Relaxed structures from a DFT study of the etch step *ZrF4 + HF(g) → *ZrF4-F + H (on 1 O) (HF splitting its H-F bond) on fluorinated monoclinic ZrO2(-111), with 18.0 F per nm²

They can include metastable forms, forms that only their symmetry keeps from distorting, and reference structures, such as a clean host or a free molecule. Many lattices were held, and may come from another functional. Learned potentials proposed many of the starting structures, and made any amorphous part.

A slab (49 F, 1 H, 48 O and 36 Zr atoms), relaxed in r2SCAN+rVV10 with the first 48 atoms held:
134
Lattice="11.9703 0 0 -4.9808 11.1149 0 0 0 25" pbc="T T F"
F 9.416 1.998 6.005
F 3.769 5.708 6.004
F -1.879 9.416 6
F 6.556 1.361 6.582
F 0.907 5.067 6.582
F 7.224 8.771 6.582
F 2.499 2.951 6.812
F 8.819 6.657 6.812
F 3.168 10.36 6.813
F -0.054 2.424 6.918
F 6.268 6.127 6.92
F 0.618 9.832 6.919
F 1.662 0.015 7.116
F 7.983 3.722 7.116
F 2.332 7.427 7.116
F 10.669 0.321 7.457
F 5.018 4.027 7.457
F -0.633 7.733 7.457
Zr 9.733 2.516 7.792
Zr 4.082 6.221 7.793
Zr -1.568 9.925 7.79
O 4.276 0.652 7.855
O -1.375 4.358 7.854
O 4.945 8.062 7.856
Zr 6.382 0.217 8.083
Zr 0.73 3.923 8.081
Zr 7.05 7.628 8.082
Zr 3.832 2.529 8.253
Zr -1.818 6.235 8.253
Zr 4.502 9.94 8.254
F 8.421 0.907 8.529
F 2.77 4.612 8.528
F -2.88 8.319 8.529
Zr 0.496 0.382 8.725
Zr 6.815 4.087 8.724
Zr 1.165 7.793 8.724
F 1.828 2.098 8.913
F 8.149 5.802 8.914
F 2.499 9.507 8.915
O 5.924 2.207 8.965
O 0.273 5.912 8.964
O 6.593 9.617 8.966
O -0.662 2.122 9.224
O 5.658 5.827 9.225
O 0.008 9.533 9.225
O 8.57 3.279 9.473
O 2.92 6.984 9.473
O -2.73 10.69 9.473
O 3.856 2.97 10.186
O -1.806 6.673 10.196
O 4.523 10.376 10.22
O 6.668 0.242 10.535
O 0.996 3.941 10.488
O 7.326 7.651 10.55
O 0.224 0.287 10.847
O 6.548 3.992 10.839
O 0.9 7.715 10.838
Zr 5.56 2.012 11.119
Zr -0.092 5.73 11.109
Zr 6.204 9.449 11.188
O 4.243 0.464 11.29
Zr -0.287 2.362 11.318
O -1.397 4.168 11.31
O 4.923 7.864 11.33
Zr 0.395 9.785 11.337
Zr 6.05 6.066 11.354
Zr 8.607 3.54 11.53
Zr 2.959 7.244 11.543
Zr -2.692 10.946 11.544
O 9.727 1.739 11.562
O 4.084 5.439 11.577
O -1.574 9.15 11.578
Zr 2.768 3.889 11.718
Zr 8.465 0.17 11.813
Zr -2.882 7.584 11.762
O 1.763 1.92 12.024
O 2.472 9.323 12.05
O 8.115 5.584 12.073
O 1.665 5.666 12.324
O 7.322 1.957 12.383
O -3.966 9.377 12.402
O 4.445 2.915 12.649
O -1.159 6.641 12.663
O 5.137 10.328 12.766
O -0.285 2.613 13.409
O 6.105 6.356 13.426
O 0.466 10.12 13.392
O 2.652 0.105 13.672
O 9.017 3.701 13.654
O 3.281 7.411 13.655
O 2.389 3.722 13.87
F 6.453 3.849 13.871
O -3.223 7.37 13.908
F 0.851 7.569 13.938
F 0.165 0.146 14.025
O 8.113 0.051 14.004
Zr 1.518 1.836 14.119
Zr 2.205 9.268 14.124
Zr 7.839 5.492 14.203
F 5.535 1.345 14.333
F -0.031 5.033 14.288
F 6.286 8.707 14.412
Zr 4.448 3.387 14.588
Zr -1.129 7.11 14.595
Zr 7.541 2.079 14.724
Zr 1.993 5.746 14.756
Zr -3.611 9.382 14.805
O -1.503 8.99 14.899
Zr 5.255 10.703 14.881
Zr -1.321 3.519 15.026
O 4.064 5.261 15.004
Zr 4.934 7.088 15.104
Zr -0.697 10.848 15.126
O 9.702 1.668 15.281
F 4.013 9.108 15.266
F 3.271 1.901 15.426
F -2.252 5.548 15.39
F 0.386 2.272 15.748
F 8.155 3.73 15.829
F 6.668 5.928 15.784
F 1.053 9.637 15.752
F 5.761 3.046 16.03
F 0.205 6.662 16.034
F 2.775 7.154 16.011
F -2.701 10.805 16.034
F 6.872 10.246 16.09
H 9.583 1.422 16.241
F 1.78 4.569 16.247
F 7.346 1.083 16.311
F -3.595 8.142 16.271
F 4.592 10.935 16.714
F 4.688 0.313 16.873
F -1.279 3.716 16.907
F 5.298 7.675 16.865

A slab (49 F, 1 H, 48 O and 36 Zr atoms), relaxed in r2SCAN+rVV10 with the first 48 atoms held:
134
Lattice="11.9703 0 0 -4.9808 11.1149 0 0 0 25" pbc="T T F"
F 9.416 1.998 6.005
F 3.769 5.708 6.004
F -1.879 9.416 6
F 6.556 1.361 6.582
F 0.907 5.067 6.582
F 7.224 8.771 6.582
F 2.499 2.951 6.812
F 8.819 6.657 6.812
F 3.168 10.36 6.813
F -0.054 2.424 6.918
F 6.268 6.127 6.92
F 0.618 9.832 6.919
F 1.662 0.015 7.116
F 7.983 3.722 7.116
F 2.332 7.427 7.116
F 10.669 0.321 7.457
F 5.018 4.027 7.457
F -0.633 7.733 7.457
Zr 9.733 2.516 7.792
Zr 4.082 6.221 7.793
Zr -1.568 9.925 7.79
O 4.276 0.652 7.855
O -1.375 4.358 7.854
O 4.945 8.062 7.856
Zr 6.382 0.217 8.083
Zr 0.73 3.923 8.081
Zr 7.05 7.628 8.082
Zr 3.832 2.529 8.253
Zr -1.818 6.235 8.253
Zr 4.502 9.94 8.254
F 8.421 0.907 8.529
F 2.77 4.612 8.528
F -2.88 8.319 8.529
Zr 0.496 0.382 8.725
Zr 6.815 4.087 8.724
Zr 1.165 7.793 8.724
F 1.828 2.098 8.913
F 8.149 5.802 8.914
F 2.499 9.507 8.915
O 5.924 2.207 8.965
O 0.273 5.912 8.964
O 6.593 9.617 8.966
O -0.662 2.122 9.224
O 5.658 5.827 9.225
O 0.008 9.533 9.225
O 8.57 3.279 9.473
O 2.92 6.984 9.473
O -2.73 10.69 9.473
O 3.853 2.962 10.197
O -1.802 6.673 10.196
O 4.521 10.375 10.214
O 6.663 0.242 10.532
O 1 3.938 10.5
O 7.318 7.657 10.521
O 0.224 0.29 10.844
O 6.545 3.992 10.84
O 0.893 7.701 10.839
Zr 5.56 2.02 11.131
Zr -0.096 5.719 11.119
Zr 6.217 9.439 11.149
O 4.249 0.465 11.306
Zr -0.287 2.364 11.335
O -1.405 4.165 11.295
Zr 6.036 6.07 11.333
O 4.919 7.871 11.337
Zr 0.387 9.776 11.334
Zr 8.604 3.543 11.548
O 4.071 5.434 11.55
Zr 2.95 7.227 11.539
Zr -2.693 10.953 11.545
O 9.722 1.739 11.573
O -1.577 9.149 11.565
Zr 2.768 3.88 11.742
Zr -2.877 7.587 11.746
Zr 8.431 0.18 11.787
O 1.779 1.913 12.034
O 8.084 5.615 12.041
O 2.461 9.304 12.038
O 1.657 5.648 12.343
O 7.324 1.961 12.384
O -3.97 9.372 12.37
O 4.479 2.94 12.683
O -1.176 6.626 12.676
O 5.141 10.349 12.734
O -0.247 2.659 13.404
O 6.047 6.315 13.416
O 0.424 10.057 13.393
O 2.65 0.083 13.674
O 8.997 3.814 13.657
O 3.289 7.385 13.657
F 0.169 0.143 13.926
O 2.412 3.714 13.903
O -3.243 7.388 13.888
F 0.836 7.51 13.949
O 3.063 11.102 13.944
F 6.505 3.807 13.986
Zr 1.511 1.837 14.139
Zr 2.162 9.216 14.112
Zr 7.825 5.529 14.155
F 6.275 8.671 14.348
F 5.54 1.293 14.362
F -0.09 4.997 14.371
Zr 4.491 3.366 14.634
Zr -1.156 7.051 14.625
Zr 5.202 10.775 14.708
Zr 7.589 1.965 14.814
Zr 1.963 5.697 14.799
Zr -3.651 9.39 14.767
O -1.541 8.944 14.949
O 9.708 1.541 15.011
Zr -1.412 3.392 15.096
O 4.075 5.242 15.067
Zr 4.915 7.09 15.083
Zr -0.726 10.802 15.129
F 3.999 9.157 15.214
F 3.286 1.884 15.438
F -2.363 5.582 15.448
F 0.339 2.159 15.757
F 6.655 5.948 15.783
F 1.033 9.594 15.753
F 8.402 3.461 15.973
F 2.795 7.156 16.011
F 6.748 10.32 15.995
F -2.772 10.811 16.013
F 5.827 2.958 16.081
F 0.221 6.666 16.06
F 7.38 0.85 16.319
F 1.799 4.533 16.293
F 8.231 8.201 16.263
F 5.29 7.881 16.834
F 4.634 0.239 16.894
F -1.061 3.917 16.876
F 4.589 10.505 17.12
H 4.878 9.622 17.314

A slab (49 F, 1 H, 48 O and 36 Zr atoms), relaxed in r2SCAN+rVV10 with the first 48 atoms held:
134
Lattice="11.9703 0 0 -4.9808 11.1149 0 0 0 25" pbc="T T F"
F 9.416 1.998 6.005
F 3.769 5.708 6.004
F -1.879 9.416 6
F 6.556 1.361 6.582
F 0.907 5.067 6.582
F 7.224 8.771 6.582
F 2.499 2.951 6.812
F 8.819 6.657 6.812
F 3.168 10.36 6.813
F -0.054 2.424 6.918
F 6.268 6.127 6.92
F 0.618 9.832 6.919
F 1.662 0.015 7.116
F 7.983 3.722 7.116
F 2.332 7.427 7.116
F 10.669 0.321 7.457
F 5.018 4.027 7.457
F -0.633 7.733 7.457
Zr 9.733 2.516 7.792
Zr 4.082 6.221 7.793
Zr -1.568 9.925 7.79
O 4.276 0.652 7.855
O -1.375 4.358 7.854
O 4.945 8.062 7.856
Zr 6.382 0.217 8.083
Zr 0.73 3.923 8.081
Zr 7.05 7.628 8.082
Zr 3.832 2.529 8.253
Zr -1.818 6.235 8.253
Zr 4.502 9.94 8.254
F 8.421 0.907 8.529
F 2.77 4.612 8.528
F -2.88 8.319 8.529
Zr 0.496 0.382 8.725
Zr 6.815 4.087 8.724
Zr 1.165 7.793 8.724
F 1.828 2.098 8.913
F 8.149 5.802 8.914
F 2.499 9.507 8.915
O 5.924 2.207 8.965
O 0.273 5.912 8.964
O 6.593 9.617 8.966
O -0.662 2.122 9.224
O 5.658 5.827 9.225
O 0.008 9.533 9.225
O 8.57 3.279 9.473
O 2.92 6.984 9.473
O -2.73 10.69 9.473
O 3.854 2.961 10.194
O -1.802 6.68 10.198
O 4.521 10.365 10.221
O 6.666 0.242 10.541
O 1.008 3.947 10.499
O 7.322 7.667 10.527
O 0.224 0.281 10.848
O 6.542 3.984 10.839
O 0.894 7.701 10.838
Zr 5.557 2.016 11.126
Zr -0.095 5.727 11.119
Zr 6.219 9.438 11.161
O 4.252 0.457 11.308
Zr -0.292 2.362 11.319
O -1.399 4.167 11.251
Zr 6.039 6.068 11.346
O 4.924 7.872 11.343
Zr 0.391 9.767 11.347
Zr 8.609 3.553 11.527
Zr 2.953 7.244 11.545
Zr -2.689 10.94 11.546
O 9.717 1.74 11.551
O 4.069 5.439 11.562
O -1.583 9.141 11.569
Zr 2.764 3.887 11.731
Zr 8.436 0.167 11.794
Zr -2.885 7.571 11.763
O 1.773 1.913 12.023
O 8.076 5.62 12.025
O 2.454 9.302 12.052
O 7.332 1.955 12.399
O 1.662 5.666 12.359
O -3.976 9.36 12.408
O 4.455 2.927 12.666
O -1.172 6.621 12.684
O 5.145 10.357 12.759
O -0.25 2.664 13.382
O 6.059 6.28 13.426
O 0.415 10.012 13.413
O 9.081 3.9 13.578
O 2.664 0.1 13.653
O 3.323 7.453 13.668
O 2.4 3.717 13.893
F 6.478 3.788 13.912
O -3.246 7.341 13.927
O 3.031 11.065 13.941
F 0.162 0.149 14
F 0.835 7.491 13.982
Zr 1.52 1.831 14.118
Zr 7.82 5.489 14.184
Zr 2.176 9.201 14.171
F 5.501 1.271 14.317
F 6.228 8.638 14.331
F -0.076 4.989 14.389
Zr 4.468 3.381 14.609
Zr -1.168 7.056 14.636
O 9.63 1.624 14.721
Zr 7.524 1.956 14.727
Zr 5.165 10.825 14.731
Zr 1.965 5.703 14.783
Zr -3.71 9.352 14.804
Zr -1.43 3.404 15.009
O -1.594 8.941 14.973
O 4.041 5.254 15.058
Zr 4.919 7.096 15.114
Zr -0.755 10.788 15.105
F 3.269 1.898 15.426
F 3.997 9.268 15.428
F -2.27 5.509 15.51
F 0.359 2.267 15.727
F 8.211 3.6 15.77
F 6.65 5.892 15.789
F 1.002 9.592 15.775
F 5.78 2.933 16.042
F 2.715 7.21 15.971
F 6.657 10.208 16.015
F -2.856 10.834 15.978
F 0.148 6.669 16.101
F 7.396 0.88 16.277
F 1.741 4.567 16.297
F 8.191 8.151 16.286
F 4.582 0.24 16.87
F 10.362 3.023 16.935
F 5.234 7.622 16.902
F 9.931 0.517 17.026
H 10.06 1.461 17.161

A slab (49 F, 1 H, 48 O and 36 Zr atoms), relaxed in r2SCAN+rVV10 with the first 48 atoms held:
134
Lattice="11.9703 0 0 -4.9808 11.1149 0 0 0 25" pbc="T T F"
F 9.416 1.998 6.005
F 3.769 5.708 6.004
F -1.879 9.416 6
F 6.556 1.361 6.582
F 0.907 5.067 6.582
F 7.224 8.771 6.582
F 2.499 2.951 6.812
F 8.819 6.657 6.812
F 3.168 10.36 6.813
F -0.054 2.424 6.918
F 6.268 6.127 6.92
F 0.618 9.832 6.919
F 1.662 0.015 7.116
F 7.983 3.722 7.116
F 2.332 7.427 7.116
F 10.669 0.321 7.457
F 5.018 4.027 7.457
F -0.633 7.733 7.457
Zr 9.733 2.516 7.792
Zr 4.082 6.221 7.793
Zr -1.568 9.925 7.79
O 4.276 0.652 7.855
O -1.375 4.358 7.854
O 4.945 8.062 7.856
Zr 6.382 0.217 8.083
Zr 0.73 3.923 8.081
Zr 7.05 7.628 8.082
Zr 3.832 2.529 8.253
Zr -1.818 6.235 8.253
Zr 4.502 9.94 8.254
F 8.421 0.907 8.529
F 2.77 4.612 8.528
F -2.88 8.319 8.529
Zr 0.496 0.382 8.725
Zr 6.815 4.087 8.724
Zr 1.165 7.793 8.724
F 1.828 2.098 8.913
F 8.149 5.802 8.914
F 2.499 9.507 8.915
O 5.924 2.207 8.965
O 0.273 5.912 8.964
O 6.593 9.617 8.966
O -0.662 2.122 9.224
O 5.658 5.827 9.225
O 0.008 9.533 9.225
O 8.57 3.279 9.473
O 2.92 6.984 9.473
O -2.73 10.69 9.473
O 3.854 2.959 10.198
O -1.799 6.676 10.195
O 4.521 10.377 10.217
O 6.671 0.247 10.541
O 1 3.941 10.504
O 7.32 7.661 10.522
O 0.221 0.289 10.845
O 6.547 3.987 10.842
O 0.895 7.702 10.841
Zr 5.555 2.017 11.128
Zr -0.094 5.725 11.123
Zr 6.216 9.441 11.159
O 4.252 0.462 11.303
Zr -0.285 2.362 11.338
O -1.406 4.168 11.304
Zr 6.038 6.071 11.332
O 4.918 7.869 11.322
Zr 0.393 9.777 11.34
Zr 8.611 3.545 11.532
Zr 2.953 7.232 11.542
Zr -2.694 10.952 11.546
O 9.72 1.738 11.57
O 4.072 5.432 11.556
O -1.573 9.151 11.567
Zr 2.767 3.877 11.745
Zr -2.876 7.596 11.746
Zr 8.445 0.162 11.798
O 1.78 1.907 12.031
O 8.099 5.617 12.025
O 2.461 9.308 12.044
O 7.331 1.954 12.405
O 1.658 5.651 12.353
O -3.972 9.377 12.373
O 4.474 2.924 12.681
O -1.177 6.631 12.678
O 5.133 10.331 12.751
O -0.235 2.663 13.398
O 6.062 6.329 13.401
O 0.428 10.047 13.402
O 3.293 7.413 13.649
O 2.664 0.094 13.666
O 8.95 3.781 13.656
O 2.405 3.703 13.895
F 6.487 3.827 13.938
O -3.24 7.4 13.894
F 0.172 0.124 13.972
F 0.832 7.512 13.965
O 3.052 11.096 13.977
Zr 1.512 1.831 14.141
Zr 7.827 5.543 14.136
Zr 2.181 9.206 14.133
F 5.57 1.299 14.374
F -0.1 4.996 14.358
F 6.276 8.668 14.376
Zr 4.488 3.37 14.632
Zr -1.159 7.066 14.628
Zr 7.624 2.034 14.677
Zr 1.953 5.691 14.786
Zr -3.668 9.387 14.809
Zr 5.201 10.777 14.752
O 9.702 1.577 14.875
O 4.052 5.244 15.037
O -1.553 8.956 14.978
Zr -1.405 3.403 15.101
Zr 4.914 7.083 15.094
Zr -0.723 10.809 15.11
F 4.014 9.154 15.301
F 3.291 1.886 15.437
F -2.35 5.56 15.421
F 0.315 2.146 15.752
F 6.674 5.889 15.756
F 1.055 9.623 15.764
F 8.425 3.437 15.965
F 2.731 7.167 15.98
F -2.807 10.843 16.003
F 5.843 3.003 16.052
F 0.18 6.653 16.072
F 6.695 10.293 16.056
F 1.769 4.519 16.274
F 8.224 8.184 16.287
F 7.411 0.971 16.354
F 4.627 0.242 16.88
H 8.527 0.356 16.856
F -1.085 3.87 16.901
F 5.25 7.608 16.879
F 4.433 11.018 16.888
